Relaxed structures: amorphous Co65Nb20Si15

A learned potential made each cell by melting and quenching, and DFT then relaxed it at 0 K.

A cell of the glass, with its volume free (Co64Nb20Si15), relaxed in r2SCAN:
99
Lattice="10.662 0 0 0 10.662 0 0 0 10.662" pbc="T T T"
Nb 9.698 7.884 0.088
Si 7.781 3.236 0.171
Co 2.544 1.842 0.55
Co 8.698 5.452 0.623
Co 3.082 7.926 0.669
Co 9.493 1.813 0.8
Nb 3.499 10.244 0.838
Co 5.998 10.267 0.782
Co 8.42 10.2 0.881
Co 7.298 7.885 1.073
Co 2.941 4.363 1.173
Co 5.009 6.285 1.278
Nb 0.653 0.26 1.384
Co 6.554 4.248 1.736
Co 7.056 1.655 1.847
Co 0.976 8.324 1.828
Co 0.389 5.422 1.905
Nb 4.471 2.222 2.135
Si 5.139 8.397 2.106
Si 1.404 3.045 2.192
Co 9.351 6.768 2.421
Nb 2.638 6.442 2.511
Si 9.422 8.991 2.483
Nb 9.013 3.82 2.633
Si 8.915 0.771 2.787
Si 4.689 4.788 2.843
Co 7.164 9.772 2.851
Co 4.775 10.533 2.973
Co 2.41 1.048 3.141
Nb 7.037 6.272 3.166
Co 10.633 1.959 3.487
Si 6.459 3.156 3.731
Nb 2.944 9.091 3.821
Co 0.218 10.181 3.825
Co 3.107 3.668 3.898
Co 4.774 6.918 3.874
Co 0.927 4.594 4.023
Nb 0.445 7.506 4.219
Co 6.273 0.96 4.337
Co 8.495 8.199 4.429
Co 8.345 2.052 4.619
Co 9.345 5.767 4.564
Nb 5.931 9.067 4.836
Co 2.607 6.188 4.943
Co 1.524 2.398 5.112
Nb 4.071 1.613 5.173
Co 7.615 4.406 5.172
Si 8.371 10.486 5.156
Si 9.999 3.529 5.284
Co 1.831 10.647 5.407
Nb 4.817 5.008 5.566
Co 6.858 6.761 5.814
Co 10.347 1.187 5.925
Co 10.242 9.325 5.947
Co 4.194 7.713 6.032
Co 6.172 2.84 6.206
Co 1.912 8.234 6.234
Co 0.692 5.652 6.293
Co 2.516 3.999 6.445
Si 9.502 7.25 6.468
Co 7.864 8.914 6.741
Co 3.807 10.163 6.749
Co 9.214 5.044 6.895
Nb 6.514 0.507 7.034
Co 8.467 2.667 6.971
Co 2.146 1.6 7.204
Si 3.012 6.138 7.276
Si 6.862 4.852 7.362
Si 5.724 8.644 7.459
Co 0.263 3.094 7.551
Co 8.994 0.232 7.67
Co 4.478 1.839 7.749
Nb 0.962 10.154 7.737
Co 5.271 6.515 7.971
Co 4.709 4.186 8.077
Co 7.84 6.87 8.158
Co 1.129 7.388 8.278
Co 9.726 8.58 8.341
Co 1.345 5.042 8.537
Co 6.592 2.87 8.703
Nb 3.336 8.518 8.687
Co 8.55 4.342 8.938
Co 9.972 6.101 8.993
Co 5.141 10.323 9.034
Si 2.994 0.538 9.127
Co 9.21 2.149 9.092
Nb 2.672 3.182 9.162
Nb 7.436 9.246 9.389
Co 0.75 1.409 9.48
Si 9.793 10.494 9.814
Nb 3.552 5.945 9.868
Co 7.325 1.017 9.959
Nb 6.573 5.653 10.084
Co 1.219 9.159 10.122
Co 5.024 1.654 10.247
Co 5.351 8.02 10.202
Nb 0.072 3.939 10.558
Co 4.872 3.884 10.639
Co 1.232 6.505 10.599

A cell of the glass, with its volume free (Co66Nb20Si15), relaxed in r2SCAN:
101
Lattice="10.7224 0 0 0 10.7224 0 0 0 10.7224" pbc="T T T"
Co 5.252 0.984 0.196
Nb 2.806 4.315 0.239
Co 3.911 6.907 0.236
Co 0.052 8.186 0.259
Co 5.375 9.167 0.325
Co 2.493 8.665 0.434
Co 0.512 3.188 0.464
Co 6.904 4.882 0.533
Co 7.785 8.677 0.481
Co 5.118 3.171 0.932
Co 2.784 1.878 0.979
Co 0.428 5.728 1.015
Co 7.235 0.426 1.205
Si 7.316 2.793 1.449
Co 9.435 1.992 1.604
Co 4.887 5.575 1.807
Si 7.315 6.659 1.839
Nb 9.737 9.965 1.79
Co 1.83 10.162 1.948
Si 0.806 1.388 1.975
Nb 9.223 4.621 2.126
Co 9.48 7.403 2.137
Co 2.551 5.893 2.16
Co 3.933 8.35 2.214
Nb 4.297 0.146 2.328
Co 1.306 7.79 2.33
Co 1.274 3.716 2.607
Nb 6.914 9.249 2.857
Nb 4.03 3.269 3.034
Co 6.58 4.502 3.024
Co 6.203 1.568 3.183
Co 5.746 7.153 3.35
Co 8.49 0.559 3.52
Co 2.353 1.457 3.621
Co 8.181 2.879 3.608
Co 0.106 5.806 3.716
Co 0.218 10.616 3.928
Si 10.3 2.156 3.952
Co 8.2 6.5 3.995
Si 10.606 8.168 4.031
Co 3.465 7.059 4.059
Si 2.311 5.107 4.322
Nb 2.384 9.526 4.296
Co 4.787 9.183 4.467
Co 8.835 9.255 4.642
Nb 5.169 5.438 4.946
Co 6.703 10.534 5.017
Co 6.069 3.16 5.1
Co 0.912 3.56 5.069
Nb 4.501 0.951 5.221
Nb 9.1 4.344 5.21
Co 3.437 3.31 5.332
Co 1.509 7.228 5.285
Si 7.776 1.747 5.621
Nb 6.757 7.881 5.616
Co 9.753 0.665 5.807
Co 9.605 6.997 5.862
Nb 1.467 1.282 5.959
Si 3.949 7.814 6.162
Co 7.234 5.552 6.309
Co 0.569 5.437 6.497
Co 3.139 5.584 6.453
Nb 0.337 9.237 6.554
Co 3.04 9.895 6.649
Co 5.466 9.537 7.045
Nb 8.034 9.974 7.009
Co 10.397 2.888 7.125
Co 6.102 1.38 7.237
Si 2.11 3.622 7.197
Co 3.52 1.73 7.343
Co 7.643 3.413 7.264
Nb 5.033 3.907 7.433
Co 5.262 6.608 7.635
Co 2.026 7.42 7.58
Si 8.327 7.193 7.728
Co 9.258 5.109 7.774
Co 8.492 1.419 7.959
Co 10.626 0.484 8.143
Si 2.137 0.256 8.391
Co 10.532 7.236 8.357
Si 4.683 0.303 8.653
Si 3.289 5.734 8.712
Co 7.099 5.293 8.754
Co 6.807 8.315 8.78
Nb 3.967 8.456 8.913
Co 1.678 2.379 9.093
Nb 0.584 4.793 9.075
Co 1.297 9.085 9.108
Si 10.126 2.383 9.347
Nb 9.387 9.349 9.32
Co 6.835 10.606 9.403
Co 4.087 2.521 9.534
Nb 6.795 2.718 9.581
Co 4.995 4.834 9.851
Co 1.7 6.81 10.033
Co 8.81 0.829 10.309
Nb 8.875 6.473 10.336
Si 6.079 6.877 10.304
Co 8.966 3.971 10.394
Co 3.174 10.677 10.404
Co 0.611 0.4 10.567

A cell of the glass, with its volume free (Co64Nb20Si15), relaxed in r2SCAN:
99
Lattice="10.67 0 0 0 10.67 0 0 0 10.67" pbc="T T T"
Co 3.992 6.58 0.049
Nb 3.863 0.158 0.211
Co 4.369 2.515 0.412
Co 9.059 0.146 0.464
Co 6.52 0.744 0.453
Co 0.031 5.779 0.573
Nb 0.81 10.066 0.736
Si 5.068 4.702 0.785
Si 8.467 6.423 0.779
Co 6.761 3.152 1.068
Nb 2.434 4.438 1.064
Co 6.21 6.931 1.089
Co 0.21 3.413 1.315
Nb 7.656 8.968 1.318
Co 2.107 1.632 1.516
Co 8.724 2.15 1.567
Si 4.301 8.289 1.6
Nb 1.853 7.235 1.652
Co 8.81 4.597 2.104
Co 9.989 7.689 2.154
Co 2.834 9.949 2.252
Si 0.051 1.394 2.396
Co 4.267 6.122 2.455
Co 5.445 10.048 2.457
Si 7.335 0.648 2.619
Si 4.07 1.234 2.724
Co 4.299 3.502 2.664
Co 9.623 10.131 2.748
Si 0.327 5.184 2.827
Nb 6.46 5.024 3.007
Co 7.938 7.027 3.103
Si 0.973 9.063 3.205
Co 2.53 5.34 3.538
Co 7.48 2.862 3.611
Nb 1.902 2.975 3.727
Co 9.959 3.209 3.747
Co 3.129 8.058 3.758
Co 7.517 9.388 3.917
Nb 5.576 7.572 4.002
Co 0.735 6.958 4.146
Co 1.278 0.446 4.206
Co 3.908 10.241 4.496
Nb 9.087 0.92 4.665
Si 4.302 4.426 4.719
Co 6.328 0.884 4.754
Nb 8.989 5.425 4.787
Co 3.845 2.001 4.939
Nb 9.726 8.679 4.869
Co 0.8 4.748 5.264
Co 6.496 5.055 5.503
Co 1.539 8.95 5.539
Co 5.938 9.341 5.567
Co 0.311 2.26 5.704
Nb 2.656 6.592 5.69
Co 7.678 7.491 5.677
Co 8.245 3.092 5.751
Co 3.833 8.73 6.348
Co 8.002 10.065 6.371
Co 10.552 6.801 6.454
Nb 2.412 0.43 6.582
Nb 5.512 2.822 6.551
Co 10.57 10.534 6.577
Co 4.879 0.361 6.69
Nb 2.477 3.396 6.704
Co 5.582 7.08 6.726
Co 4.238 5.194 6.871
Nb 10.242 4.275 7.345
Co 7.167 1.21 7.388
Si 9.403 1.672 7.461
Co 8.216 5.942 7.472
Co 1.724 5.642 7.658
Nb 9.103 8.39 7.811
Si 6.208 4.974 7.884
Co 6.134 9.026 7.906
Co 7.884 3.523 7.99
Co 0.914 1.974 8.075
Nb 1.402 8.499 8.081
Co 3.548 7.198 8.263
Co 3.768 1.754 8.538
Co 3.84 9.736 8.488
Si 5.688 0.499 8.962
Co 10.282 6.362 8.988
Co 10.077 10.546 8.954
Nb 3.835 4.402 9.125
Co 1.82 0.113 9.229
Si 5.579 6.969 9.186
Co 6.055 2.81 9.379
Co 7.742 9.918 9.41
Co 0.92 4.149 9.516
Co 8.189 1.667 9.59
Co 7.696 7.446 9.572
Si 1.878 6.335 9.81
Si 2.234 2.361 10.026
Co 6.805 5.132 10.047
Nb 9.083 4.015 10.152
Co 2.75 8.618 10.347
Co -0.001 1.772 10.357
Co 9.874 8.331 10.435
Co 5.562 8.968 10.377

A cell of the glass, with its volume free (Co66Nb20Si15), relaxed in r2SCAN:
101
Lattice="10.7338 0 0 0 10.7338 0 0 0 10.7338" pbc="T T T"
Co 4.277 8.751 0.076
Co 9.841 3.185 0.21
Co 1.186 2.199 0.289
Co 9.677 5.908 0.287
Si 5.778 10.454 0.422
Si 7.971 4.311 0.47
Co 10.12 0.481 0.633
Si 8.132 7.648 0.625
Si 5.168 6.545 0.653
Co 10.215 8.53 0.74
Nb 1.802 9.646 0.719
Co 7.994 9.954 0.729
Nb 7.656 1.709 0.876
Co 3.242 2.981 0.97
Co 5.808 3.948 1.2
Co 1.106 6.687 1.223
Co 4.984 1.567 1.608
Co 7.233 5.968 1.672
Co 3.227 5.145 1.801
Co 0.443 4.396 1.85
Co 4.065 10.213 2.075
Co 2.307 1.071 2.244
Co 0.043 2.083 2.317
Nb 6.069 8.377 2.263
Nb 3.363 7.724 2.493
Co 8.833 3.635 2.552
Co 0.171 10.42 2.748
Co 6.585 0.023 2.799
Nb 9.545 6.263 2.851
Si 0.711 8.19 2.888
Nb 8.773 9.094 2.913
Co 5.17 5.76 2.961
Si 4.426 3.367 3.087
Co 6.592 2.441 3.183
Co 2.074 3.199 3.227
Nb 8.838 1.287 3.529
Si 7.112 4.653 3.519
Nb 1.633 5.741 3.642
Co 2.32 9.962 3.781
Co 4.63 1.033 3.908
Co 7.223 6.93 3.987
Co 4.485 9.39 4.344
Nb 10.595 3.635 4.529
Co 0.51 1.037 4.619
Co 3.681 4.818 4.718
Si 5.008 7.162 4.705
Co 6.767 9.139 4.845
Co 7.006 0.835 5.116
Co 7.975 3.22 5.15
Co 0.167 6.85 5.102
Co 0.583 9.114 5.068
Nb 2.724 1.748 5.225
Co 8.725 5.434 5.196
Co 2.715 7.57 5.241
Co 9.263 10.139 5.218
Si 8.772 7.862 5.318
Co 6.191 5.272 5.486
Nb 5.47 2.915 5.566
Si 4.969 0.151 6.113
Co 9.405 1.517 6.149
Co 2.832 9.667 6.297
Nb 1.62 4.977 6.503
Co 4.256 6.037 6.646
Co 5.131 8.522 6.635
Co 3.485 3.445 6.882
Co 9.801 3.67 6.905
Co 0.994 2.349 7.074
Nb 0.529 10.596 7.101
Nb 7.013 7.012 7.2
Co 1.147 7.873 7.217
Co 9.638 8.683 7.246
Nb 7.551 10.068 7.218
Si 7.415 2.084 7.288
Co 7.609 4.462 7.253
Nb 9.861 6.154 7.259
Co 2.988 0.827 7.652
Si 3.257 7.724 7.773
Co 5.212 1.732 8.001
Nb 5.343 4.45 8.218
Co 2.772 5.512 8.577
Nb 4.832 9.882 8.602
Nb 9.625 1.849 8.841
Co 0.465 4.131 8.873
Co 4.996 6.99 9.007
Co 2.447 9.412 9.012
Nb 2.73 2.863 9.083
Co 8.984 4.795 9.114
Co 8.945 7.568 9.214
Si 0.263 8.948 9.264
Co 7.024 0.612 9.355
Co 1.116 0.657 9.356
Co 7.233 3.108 9.402
Co 0.693 6.688 9.385
Co 9.105 10.108 9.42
Co 6.747 8.671 9.75
Co 6.99 5.905 9.804
Si 5.187 2.414 10.21
Co 4.226 4.767 10.346
Co 3.506 0.648 10.458
Co 2.925 6.94 10.545
Si 1.698 4.802 10.681
